Relaxed structures: Cu6Sn5 with Pt on 1 of 12 Cu sites

The cell and atoms relaxed within their starting symmetry. The learned potential PET-MAD chose the sites of any additives.

The crystal (Cu11PtSn10), relaxed in r2SCAN:
22
Lattice="6.6319 0.0017 -0.0045 2.6056 6.0811 0.0068 1.255 0.8446 9.715" pbc="T T T"
Sn 5.004 4.717 0.278
Cu 1.904 1.311 1.05
Sn 8.074 3.972 1.395
Cu 3.822 2.747 1.95
Sn 6.127 1.397 2.407
Cu 3.621 5.329 2.393
Cu 5.762 4.002 2.862
Sn 3.032 0.667 3.474
Pt 7.91 5.26 3.84
Sn 3.54 3.755 4.544
Cu 0.714 0.436 4.894
Sn 6.89 3.122 5.138
Cu 2.58 1.679 5.936
Sn 7.436 6.285 6.297
Cu 4.663 2.891 6.816
Cu 6.925 1.627 7.299
Sn 4.371 5.512 7.296
Cu 6.656 4.168 7.758
Sn 2.423 2.987 8.316
Cu 8.593 5.634 8.668
Sn 5.493 2.2 9.437
Cu 1.27 0.843 9.697
